Relaxed structures: amorphous Ge50As13Sn6Se31

A learned potential made each cell by melting and quenching, and DFT then relaxed it at 0 K.

A cell of the glass, with its volume free (As12Ge48Se30Sn6), relaxed in r2SCAN+rVV10:
96
Lattice="13.5235 0 0 0 13.5235 0 0 0 13.5235" pbc="T T T"
Se 6.138 5.526 0.05
Se 2.918 1.304 0.462
Se 10.149 0.461 0.728
Ge 13.238 8.193 1.091
Ge 11.746 10.326 1.083
Sn 8.701 4.462 1.281
Se 13.046 2.366 1.37
Ge 9.534 7.066 1.74
As 6.775 2.207 1.83
Sn 8.715 11.25 1.841
Ge 2.223 11.03 1.942
As 3.427 6.913 2.131
Se 13.46 11.995 2.057
Se 1.802 5.111 2.219
Ge 4.356 1.933 2.299
As 11.847 6.748 2.467
Ge 1.663 8.654 2.516
Ge 12.375 4.264 2.803
Se 6.645 9.511 2.846
Ge 7.174 13.468 2.947
Sn 11.215 1.244 3.481
Ge 2.893 3.468 3.55
Se 10.061 3.757 3.455
Ge 8.225 7.883 3.671
As 4.752 0.037 3.877
Ge 3.444 11.417 4.207
As 1.38 1.702 4.267
As 6.961 5.874 4.251
Ge 4.608 6.541 4.313
Se 0.638 8.874 4.684
Se 8.473 0.961 4.806
Ge 12.567 7.091 4.826
Se 9.879 11.065 4.827
Ge 12.987 3.096 5.033
Ge 5.935 10.564 5.065
Se 5.752 3.153 5.545
As 3.669 4.575 5.568
Se 4.243 8.548 5.652
Ge 9.194 8.927 5.697
Se 0.296 5.307 5.856
Se 12.998 12.113 5.899
Ge 4.902 0.931 6.206
Ge 1.864 12.238 6.184
Ge 8.515 12.534 6.269
Ge 2.455 1.108 6.394
Ge 7.152 6.011 6.739
As 11.155 7.799 6.728
As 9.341 3.511 7.063
As 7.367 9.817 7.126
Ge 12.795 2.326 7.423
Ge 9.552 6 7.421
Ge 5.81 7.961 7.453
Ge 6.204 12.547 7.481
Ge 6.834 3.765 7.809
Ge 12.395 13.42 7.793
Se 1.588 2.704 8.054
Ge 10.118 12.601 8.248
Se 1.651 7.722 8.265
Ge 1.898 11.489 8.575
Se 4.088 5.183 8.696
Se 10.017 10.32 8.992
Ge 3.921 7.56 9.124
Se 6.798 0.49 9.433
Ge 9.758 2.78 9.354
Se 12.091 3.446 9.438
Se 4.087 11.361 9.43
Ge 0.789 9.539 9.552
Se 0.35 13.03 9.72
Ge 9.522 6.517 9.886
Ge 9.117 0.46 9.989
Se 7.283 7.422 10.072
Se 3.828 1.949 10.353
Ge 11.892 9.745 10.376
Sn 1.031 2.205 10.849
Ge 4.542 4.227 10.797
Ge 9.063 4.401 11.028
Se 1.074 5.176 11.361
Ge 11.037 7.731 11.536
Ge 3.598 7.664 11.616
Ge 4.71 11.653 11.841
Ge 6.776 3.942 11.853
As 1.584 9.082 11.874
Ge 4.552 0.651 12.301
Ge 13.398 7.176 12.345
Se 11.79 11.34 12.279
Ge 8.527 0.152 12.444
As 3.191 5.372 12.561
Sn 7.267 7.742 12.617
Se 10.636 4.207 12.836
Se 7.572 11.553 12.792
Ge 11.794 1.748 12.851
Ge 2.42 11.265 12.928
Ge 6.683 1.728 12.954
Sn 0.329 13.038 13.022
Se 5.015 8.926 13.053
Ge 9.647 8.765 13.435

A cell of the glass, with its volume free (As14Ge51Se31Sn6), relaxed in r2SCAN+rVV10:
102
Lattice="13.7136 0 0 0 13.7136 0 0 0 13.7136" pbc="T T T"
Ge 11.29 5.726 0.137
Ge 1.405 7.917 0.055
Ge 0.382 13.266 0.104
Ge 9.825 3.647 0.207
Se 11.712 12.628 0.214
Ge 7.308 4.195 0.267
Se 12.667 8.569 0.393
Ge 8.291 9.958 0.536
Ge 7.491 7.691 0.829
Se 3.111 10.702 1.148
Ge 6.553 11.681 1.063
Ge 1.017 3.448 1.175
Ge 9.431 6.479 1.738
Se 7.994 13.49 1.763
Se 3.286 3.442 2.061
As 3.915 6.83 2.11
Ge 1.44 12.165 2.109
Se 10.118 2.768 2.515
Se 13.283 5.069 2.46
Ge 9.809 10.488 2.534
As 2.033 8.244 2.562
Ge 5.819 8.252 2.559
Ge 5.046 10.601 2.705
Se 13.184 1.144 2.934
Ge 11.517 12.614 2.887
Se 6.614 3.833 3.104
Se 10.427 8.102 3.303
Se 3.003 13.512 3.328
Ge 8.877 4.662 3.384
Se 13.408 11.104 3.351
Ge 1.162 6.299 3.82
Ge 3.082 4.653 4.104
Se 7.95 10.671 4.237
Ge 1.263 0.94 4.444
Sn 12.072 3.641 4.612
Ge 6.564 7.337 4.721
Ge 5.545 5.062 4.907
Se 2.268 9.929 5.103
Se 7.899 1.05 5.209
Ge 9.039 7.421 5.232
Ge 4.557 10.636 5.178
Se 13.219 7.085 5.448
Se 1.753 3.061 5.453
As 9.728 5.05 5.6
Ge 8.384 12.499 5.719
Se 10.804 12.653 5.767
Ge 10.15 1.51 6.182
Ge 5.484 8.694 6.442
As 4.36 0.951 6.493
As 0.554 13.622 6.619
Ge 1.399 11.279 6.856
As 6.774 4.433 7.008
Ge 9.526 9.192 7.01
Ge 4.972 12.317 6.973
Se 2.437 5.738 7.399
Ge 0.062 6.178 7.578
Se 13.234 9.933 7.552
Se 12.934 3.914 7.663
As 2.336 1.056 7.922
Ge 5.903 2.323 7.922
Ge 11.116 11.251 7.909
As 7.254 12.088 7.864
Ge 4.042 7.436 8.045
Ge 7.255 9.618 7.953
Se 10.419 7.346 8.357
Ge 3.261 11.294 8.493
Se 9.763 1.109 8.633
Ge 5.541 5.613 8.806
Ge 7.414 1.199 9.571
Sn 1.556 3.385 9.635
Sn 13.384 12.537 9.641
Se 4.671 3.459 9.745
Ge 3.393 9.141 9.732
Sn 11.212 3.227 9.77
As 2.418 13.15 9.773
Ge 9.147 5.437 9.862
Ge 13.522 7.108 9.946
Se 13.225 1.411 10.329
Ge 7.083 9.036 10.376
Ge 7.05 6.587 10.499
Ge 11.326 8.099 10.459
As 10.894 10.482 10.907
Sn 4.426 0.778 11.216
Ge 1.625 8.187 11.168
Sn 7.976 3.239 11.288
Se 13.261 5.084 11.309
Se 2.932 6.041 11.384
As 7.415 12.594 11.433
As 4.976 9.458 11.62
Se 9.929 6.748 11.922
Ge 8.621 10.395 11.86
Se 0.764 11.4 12.07
Se 2.524 2.359 12.327
As 10.09 1.755 12.426
As 5.31 12.12 12.634
Ge 0.144 1.894 12.839
Ge 6.344 6.259 12.869
Ge 12.376 10.522 12.877
Ge 1.218 5.452 13.125
Ge 8.135 0.504 13.207
Se 6.197 2.095 13.223
Ge 4.14 7.353 13.195

A cell of the glass, with its volume free (As12Ge49Se31Sn6), relaxed in r2SCAN+rVV10:
98
Lattice="13.5309 0 0 0 13.5309 0 0 0 13.5309" pbc="T T T"
Sn 9.485 8.773 0.025
Sn 7.641 3.295 0.077
Se 2.925 8.586 0.249
As 12.811 4.696 0.304
Se 5.522 5.915 0.315
Ge 3.108 6.208 0.447
Se 6.78 9.581 0.366
Ge 7.703 11.803 0.566
Se 10.029 11.401 0.708
Ge 0.67 8.527 1.073
Se 12.957 0.726 1.434
As 5.565 1.739 1.532
Se 9.563 1.932 1.515
Se 0.085 10.8 1.475
Se 8.658 5.388 1.684
Ge 13.294 3.008 1.987
Ge 2.221 3.167 2.317
Ge 6.894 13.316 2.396
Se 11.291 7.497 2.53
Ge 4.057 10.473 2.496
Ge 5.354 5.479 2.674
As 2.842 5.554 2.775
Ge 3.4 1.108 3.197
Ge 0.085 7.456 3.323
Ge 1.64 11.108 3.325
Se 8.022 9.045 3.386
Ge 9.027 0.511 3.462
Ge 6.065 3.213 3.458
As 11.887 3.963 3.837
Ge 9.448 4.571 3.776
Se 5.235 12.441 3.927
Ge 6.2 7.465 4.019
As 10.711 12.108 4.24
Ge 1.286 13.409 4.171
Se 4.148 8.66 4.359
Ge 8.193 2.585 4.527
Ge 10.097 8.158 4.501
Ge 0.285 9.557 4.675
Se 4.333 2.609 5.066
Ge 13.077 5.817 5.138
Ge 12.452 0.136 5.179
Se 1.54 4.435 5.379
Ge 11.504 9.994 5.452
Sn 6.92 10.745 5.47
As 11.578 2.409 5.695
As 9.511 6.088 5.777
Se 9.01 12.412 6.007
Ge 7.177 6.878 6.191
Se 2.659 13.087 6.173
Ge 0.218 3.084 6.785
As 1.442 9.575 6.843
Se 7.906 2.797 6.91
Sn 4.176 10.121 6.999
Ge 5.473 2.31 7.38
As 0.941 7.238 7.437
Se 7.758 8.855 7.442
Ge 1.343 1.046 7.53
Se 5.553 5.75 7.559
Ge 12.895 13.224 7.585
Se 5.713 13.308 7.821
Ge 11.303 9.717 7.866
Ge 13.408 10.941 8.251
Sn 8.422 0.284 8.636
Ge 4.557 7.791 8.568
Ge 12.54 7.828 8.883
Ge 13.282 4.05 9.045
As 11.332 0.63 9.305
Se 11.441 5.643 9.258
Ge 9.641 10.981 9.329
Ge 2.304 7.197 9.487
Ge 2.473 1.347 9.622
Sn 8.19 7.12 9.602
Se 3.354 10.896 9.661
Se 3.66 3.484 9.777
Ge 4.227 13.178 9.755
Ge 1.749 4.943 10.251
Se 6.881 11.145 10.394
Ge 0.986 11.077 10.459
Ge 12.679 2.295 10.62
Se 5.736 7.679 10.709
Ge 0.573 8.621 10.72
Se 9.823 8.932 10.801
Se 11.244 12.3 10.807
Se 7.962 1.323 11.224
Se 8.153 4.901 11.27
Ge 1.099 1.229 11.658
Ge 10.401 5.596 11.849
Ge 5.19 9.928 11.817
Ge 6.977 12.858 12.03
Ge 4.694 0.194 12.122
Ge 4.778 2.742 12.276
As 11.346 3.258 12.427
Ge 0.719 12.495 12.633
Ge 1.505 4.777 12.687
Se 12.913 7.876 12.668
As 2.464 2.641 13.264
Ge 10.968 0.685 13.402
Se 3.148 12.418 13.444

A cell of the glass, with its volume free (As14Ge51Se31Sn6), relaxed in r2SCAN+rVV10:
102
Lattice="13.6567 0 0 0 13.6567 0 0 0 13.6567" pbc="T T T"
Ge 6.932 11.695 0.069
As 7.436 0.419 0.303
Ge 8.903 8.413 0.334
Ge 4.483 12.113 0.444
Se 5.836 3.682 0.474
As 1.911 3.71 0.754
As 11.288 12.817 0.89
Ge 5.962 6.101 0.958
Se 4.077 9.804 1.007
Ge 9.821 2.977 1.099
Sn 3.512 1.538 1.226
Se 12.178 3.38 1.728
Ge 8.341 6.377 1.669
Ge 8.287 10.378 1.704
Se 3.815 6.73 2.04
Ge 11.587 5.874 2.131
Ge 1.754 11.958 2.086
Se 13.384 10.294 2.244
Ge 9.737 12.12 2.617
Se 1.132 0.716 2.734
Ge 7.776 0.173 2.753
Se 0.166 6.607 2.826
As 8.123 2.64 2.963
Ge 2.004 4.992 3.046
Ge 5.444 12.64 2.981
Ge 4.777 10.122 3.338
Se 4.58 2.827 3.407
Se 7.209 9.461 3.649
Ge 11.561 10.844 3.773
Ge 3.474 8.058 4.083
As 10.312 5.252 4.286
Ge 8.108 6.933 4.432
Se 10.874 8.643 4.352
Se 2.651 11.4 4.359
Ge 4.423 0.746 4.479
Se 11.674 1.459 4.539
Sn 0.893 9.236 4.605
Ge 9.797 2.912 4.667
Ge 2.009 0.863 4.98
Se 6.225 5.359 4.966
As 1.498 3.306 5.081
Ge 4.254 6.41 5.803
Se 12.677 11.375 5.806
Ge 12.923 2.905 6.061
Ge 11.867 5.169 6.085
Se 9.115 12.762 6.248
Ge 13.274 7.178 6.323
Se 5.751 10.852 6.514
Ge 0.981 12.924 6.623
As 2.933 4.447 6.83
Se 8.213 8.152 6.794
Ge 10.508 9.571 6.769
Sn 5.569 0.831 6.931
Se 8.908 2.898 6.88
Ge 7.158 12.51 7.572
Ge 13.311 1.175 7.732
Ge 10.094 4.835 7.754
Ge 1.178 5.909 7.796
As 1.917 9.849 7.829
As 4.841 7.692 7.894
Sn 10.949 13.567 7.935
Se 3.388 13.466 8.075
Se 12.024 8.053 8.177
Ge 4.033 11.086 8.153
As 6.196 5.705 8.547
Ge 8.524 6.6 8.58
Se 6.104 2.572 8.754
As 2.574 7.706 8.957
Se 11.652 11.352 9.127
Ge 3.222 2.223 9.454
Ge 0.011 4.506 9.598
Sn 0.684 11.775 9.606
Se 11.275 3.956 9.682
Se 9.43 0.995 9.79
Ge 0.697 2.108 9.779
Ge 7.04 12.298 10.069
Se 5.078 10.842 10.304
Ge 9.865 7.764 10.36
Se 3.343 4.59 10.618
Ge 5.693 5.352 10.893
Sn 6.506 1.199 10.977
Ge 11.576 9.59 11.281
Ge 2.502 8.592 11.45
Ge 10.891 0.459 11.56
Se 0.373 9.945 11.59
Se 3.886 1.223 11.676
As 7.951 8.656 11.709
Ge 13.249 1.366 11.849
Ge 13.18 5.49 11.81
Ge 8.324 11.081 11.804
Ge 2.901 12.551 11.919
Ge 10.819 6.208 12.038
Ge 7.168 3.733 12.088
As 10.712 11.744 12.339
As 4.927 7.023 12.558
Ge 3.032 5.37 12.939
Se 1.185 6.972 12.881
Se 0.795 13.415 13.118
Ge 13.401 3.475 13.251
Ge 9.073 4.892 13.35
Se 11.298 8.168 13.576
Ge 9.795 0.85 13.652

A cell of the glass, with its volume free (As12Ge49Se31Sn6), relaxed in r2SCAN+rVV10:
98
Lattice="13.4989 0 0 0 13.4989 0 0 0 13.4989" pbc="T T T"
Ge 6.918 1.7 0.085
Ge 1.538 1.201 0.544
Ge 13.209 2.929 0.469
Ge 4.568 11.72 0.617
Se 8.259 11.957 0.791
Ge 10.216 13.397 0.923
Ge 9.213 2.178 1.204
Sn 0.42 7.181 1.181
Ge 2.278 10.995 1.313
Ge 11.746 5.484 1.447
Ge 11.987 11.698 1.365
Ge 5.204 0.422 1.58
As 0.656 12.766 1.757
Ge 3.549 4.8 1.931
Se 3.23 1.658 2.243
Se 3.057 7.307 2.218
Se 6.165 5 2.251
Ge 8.545 7.983 2.322
Se 5.803 10.215 2.273
Se 12.93 3.635 2.741
Se 9.874 5.981 2.999
Ge 7.777 11.683 3.129
Ge 11.64 10.648 3.609
Ge 6.657 6.999 3.703
Se 12.765 8.458 3.656
Se 2.223 10.335 3.664
Ge 9.289 2.781 3.811
Ge 9.32 9.75 3.943
Ge 6.086 13.424 3.903
Se 10.338 0.536 3.983
Sn 0.406 0.587 4.224
Se 3.104 4.518 4.412
Ge 4.509 10.117 4.381
Se 6.926 2.054 4.561
Ge 2.783 6.955 4.588
Ge 10.763 7.566 4.84
As 4.971 7.859 5.316
Se 7.754 5.666 5.539
As 12.73 11.84 5.495
Ge 4.81 12.224 5.735
Ge 10.939 3.766 5.806
Ge 2.482 13.203 5.88
Sn 5.4 3.802 6.143
Ge 1.174 8.365 6.119
Se 13.172 2.622 6.28
Ge 8.805 10.03 6.303
Ge 10.957 13.364 6.253
Se 8.545 12.486 6.56
Ge 11.419 6.024 6.709
Se 3.498 1.798 6.788
Ge 1.635 3.987 7.162
As 0.289 6.292 7.378
As 6.827 9.162 7.429
Se 10.862 9.396 7.351
As 9.522 2.747 7.613
Ge 7.708 6.908 7.638
Se 3.102 9.03 7.688
Ge 11.664 1.547 8.045
Sn 0.157 10.602 8.004
Se 1.587 12.853 8.106
As 5.09 12.177 8.346
As 6.563 2.24 8.52
Se 3.971 5.4 8.474
Ge 9.935 6.536 8.666
Ge 7.553 12.262 8.789
Ge 4.447 1.076 8.957
Ge 6.136 5.958 9.307
Se 11.796 12.085 9.395
Se 1.067 3.095 9.456
Ge 8.094 9.903 9.488
Ge 9.489 4.282 9.551
Ge 2.856 7.572 9.573
As 0.238 7.102 9.659
Ge 10.429 8.768 9.772
As 8.164 0.904 9.86
Ge 7.097 3.913 10.265
Sn 12.712 0.875 10.703
Ge 13.423 4.849 10.721
Ge 5.127 7.706 10.72
Ge 3.318 2.557 10.797
As 11.309 3.501 10.991
Se 2.178 9.928 11.058
Se 6.493 9.629 11.32
Ge 10.525 11.142 11.265
Sn 4.383 11.596 11.267
Se 6.625 0.207 11.651
Se 10.329 0.115 12.016
Se 2.509 0.469 11.987
As 5.756 3.513 12.325
Se 8.58 6.17 12.67
Se 1.067 4.795 12.849
Ge 12.308 10.312 12.859
Se 4.653 7.15 12.994
Ge 1.129 9.449 13.184
Se 11.3 8.135 13.307
Ge 8.868 8.618 13.299
Ge 10.828 3.645 13.385
Ge 6.419 5.603 13.392

A cell of the glass, with its volume free (As14Ge51Se31Sn6), relaxed in r2SCAN+rVV10:
102
Lattice="13.6755 0 0 0 13.6755 0 0 0 13.6755" pbc="T T T"
Se 10.703 4.333 0.078
Se 5.702 13.143 0.158
Ge 1.738 8.912 0.31
Sn 5.481 2.414 0.448
Ge 12.556 2.757 0.442
Se 10.917 0.898 0.825
Se 1.937 4.871 0.779
Se 13.139 9.507 0.872
Se 5.536 5.445 1.046
Ge 12.174 12.063 1.039
Se 0.677 13.321 1.054
Se 5.722 9.408 1.302
Se 9.846 9.738 1.774
Se 7.794 2.577 1.993
Ge 13.456 4.807 2.155
Ge 8.676 11.819 2.191
Ge 3.527 6.005 2.253
Se 3.363 1.35 2.354
Ge 8.482 6.639 2.449
Ge 2.557 8.224 2.536
Sn 2.855 12.346 2.604
Ge 7.05 4.643 2.815
Ge 6.871 8.406 3.129
Ge 10.007 0.082 3.28
Ge 13.41 9.773 3.427
Se 0.52 7.226 3.505
Se 12.09 12.373 3.54
Se 0.974 3.353 3.738
Se 10.359 6.739 3.893
Ge 10.886 9.168 3.934
Ge 7.412 10.676 3.985
Ge 6.881 0.367 4.237
Ge 4.714 1.655 4.283
Se 3.549 9.313 4.453
Ge 5.451 3.984 4.553
As 3.644 5.569 4.661
Ge 5.198 7.551 4.788
Se 11.087 2.874 4.895
Se 5.662 11.964 4.954
Se 1.939 12.718 5.22
Ge 13.243 3.72 5.574
Ge 9.211 10.321 5.633
Ge 2.883 1.15 6.019
Ge 1.33 7.242 6.063
Se 9.734 12.627 6.112
Ge 7.54 1.664 6.416
Sn 13.067 13.011 6.402
Se 0.084 9.605 6.62
Se 13.087 5.761 6.744
Ge 6.225 3.722 6.814
As 0.589 1.894 6.863
Ge 9.819 2.71 6.961
Ge 6.406 7.712 6.991
Ge 7.788 9.684 7.643
Ge 7.547 5.551 7.721
As 3.862 3.811 7.769
Ge 11.629 9.217 7.818
Sn 2.35 10.83 7.759
As 9.934 5.011 7.88
Se 3.91 0.309 8.101
Se 6.263 11.659 8.2
As 11.368 1.346 8.342
Ge 2.783 6.092 8.367
Ge 7.443 0.313 8.506
Ge 9.78 13.171 8.509
Ge 4.899 7.279 8.85
As 1.48 2.852 8.883
As 0.471 12.466 8.971
Ge 10.806 11.172 9.441
Ge 2.016 0.561 9.61
Se 12.369 7.828 9.708
Ge 8.935 9.622 9.832
Ge 5.037 3.583 9.862
Se 1.99 9.01 9.943
As 6.505 5.611 9.96
Ge 10.021 7.388 10.246
As 13.594 4.14 10.332
As 10.209 4.684 10.335
Ge 6.366 1.541 10.407
Ge 4.293 9.028 10.427
Ge 11.007 2.2 10.649
Ge 5.563 11.199 10.551
Ge 2.044 5.495 10.805
Sn 13.607 10.703 11.053
Ge 4.971 13.443 11.528
As 13.258 2.117 11.724
Se 3.577 3.823 11.723
Ge 8.13 4.736 11.693
As 7.524 10.337 11.772
Se 11.146 11.703 11.797
As 2.724 0.624 11.948
Sn 9.659 0.392 12.191
As 7.641 2.398 12.322
Ge 12.046 5.703 12.286
Se 4.528 7.557 12.291
Se 10.477 7.701 12.678
Ge 1.447 12.318 12.653
Ge 0.964 6.675 12.864
Ge 6.666 8.347 13.067
Se 3.154 10.76 13.335
Ge 8.439 6.586 13.518
Ge 7.949 12.278 13.462
